Relaxed point defects in ScBiTe3 (Pnma)

Each is one defect in a periodic cell, named by the atoms that it adds and removes. Nearby atoms may have rearranged, and its site needn't be the most stable one. Unless it was free, the lattice is the bulk crystal's, which may come from another functional.

Bi in place of one Te atom (Bi25Sc24Te71, charge -1), relaxed in r2SCAN+rVV10:
120
Lattice="-10.5717 -12.7507 0 10.5717 -12.7507 0 -10.5717 0 14.6638" pbc="T T T"
Te -3.541 -20.19 0.495
Sc 1.616 -20.197 0.531
Te -3.509 -15.954 0.522
Sc 1.613 -15.939 0.534
Te 7.032 -15.935 0.494
Sc -8.92 -11.687 0.478
Sc 1.605 -11.689 0.537
Te 7.035 -11.686 0.511
Te -3.511 -7.418 0.523
Sc 1.613 -7.437 0.537
Sc 1.615 -3.177 0.529
Te -3.532 -11.686 0.554
Te 0.05 -22.308 1.734
Te 0.052 -18.062 1.741
Te -10.521 -13.818 1.736
Te 0.051 -5.314 1.742
Te 0.063 -13.82 1.767
Te 0.066 -9.561 1.771
Bi -5.721 -18.021 2.189
Bi 4.86 -13.82 2.171
Bi 4.859 -9.552 2.171
Bi -5.723 -5.35 2.188
Bi -5.865 -13.704 2.337
Bi -5.869 -9.666 2.333
Te -7.607 -15.95 3.142
Te 3.025 -15.946 3.113
Te 3.021 -11.688 3.112
Te -7.609 -7.422 3.145
Te 3.025 -7.426 3.115
Bi -7.887 -11.686 3.285
Te -2.254 -24.439 4.232
Te -2.258 -20.188 4.231
Te -2.263 -15.937 4.236
Te -2.264 -11.687 4.24
Te -2.261 -7.436 4.234
Te -2.259 -3.187 4.232
Bi -10.975 -13.813 5.146
Bi -10.973 -9.559 5.141
Bi -0.413 -18.058 5.158
Bi -0.414 -13.811 5.163
Bi -0.415 -9.561 5.163
Bi -0.412 -5.312 5.158
Te -5.201 -22.315 5.576
Te -5.201 -18.062 5.584
Te -5.208 -13.809 5.615
Te 5.373 -13.81 5.577
Te -5.21 -9.566 5.615
Te -5.202 -5.312 5.584
Te -8.811 -20.19 6.841
Sc -3.658 -20.193 6.812
Sc -3.654 -15.942 6.821
Te 1.763 -15.941 6.842
Sc -14.228 -11.687 6.816
Te -8.807 -11.692 6.823
Sc -3.654 -11.687 6.83
Te 1.764 -11.689 6.831
Sc -3.654 -7.433 6.818
Sc -3.657 -3.183 6.815
Te -8.81 -15.938 6.851
Te -8.812 -7.445 6.852
Te -1.781 -18.067 7.836
Te -12.347 -13.807 7.834
Te -1.781 -13.815 7.844
Te -12.348 -9.563 7.83
Te -1.784 -9.557 7.844
Te -1.78 -5.306 7.835
Sc -6.932 -22.316 7.855
Sc -6.933 -18.068 7.859
Sc -6.95 -13.815 7.884
Sc 3.641 -13.811 7.854
Sc -6.951 -9.565 7.884
Sc -6.934 -5.31 7.86
Te -5.387 -20.192 9.085
Te -5.392 -15.942 9.09
Te -15.958 -11.689 9.09
Te -5.395 -11.691 9.102
Te -5.393 -7.438 9.088
Te -5.388 -3.186 9.086
Bi -10.176 -20.191 9.529
Bi -10.179 -15.938 9.531
Bi 0.396 -15.94 9.529
Bi -10.193 -11.69 9.489
Bi 0.398 -11.689 9.514
Bi -10.181 -7.445 9.529
Te -8.327 -22.315 10.44
Te -8.326 -18.064 10.445
Te -8.328 -5.317 10.445
Te -8.327 -1.06 10.436
Te -8.346 -13.804 10.46
Te -8.346 -9.574 10.462
Te -13.645 -18.066 11.538
Te -3.073 -18.063 11.538
Te -13.651 -13.807 11.573
Te -3.08 -13.82 11.55
Te -13.65 -9.571 11.576
Te -3.08 -9.555 11.551
Bi -4.912 -15.952 12.495
Bi -4.904 -11.688 12.501
Bi -4.914 -7.428 12.495
Bi -4.89 -20.192 12.552
Bi -15.462 -15.938 12.552
Bi -15.478 -11.69 12.575
Te -10.679 -20.19 12.91
Te -10.678 -15.923 12.912
Te -10.689 -11.683 12.932
Te -0.149 -11.686 12.89
Te -10.677 -7.449 12.915
Te -10.683 -3.183 12.907
Sc -12.242 -22.317 14.128
Sc -12.247 -18.052 14.118
Sc -1.67 -13.807 14.128
Sc -12.247 -5.323 14.118
Te -7.085 -18.066 14.179
Te -17.638 -13.823 14.198
Sc -12.255 -13.805 14.152
Te -7.089 -13.811 14.17
Te -17.639 -9.551 14.195
Sc -12.256 -9.566 14.157
Te -7.091 -9.565 14.172
Te -7.084 -5.313 14.181
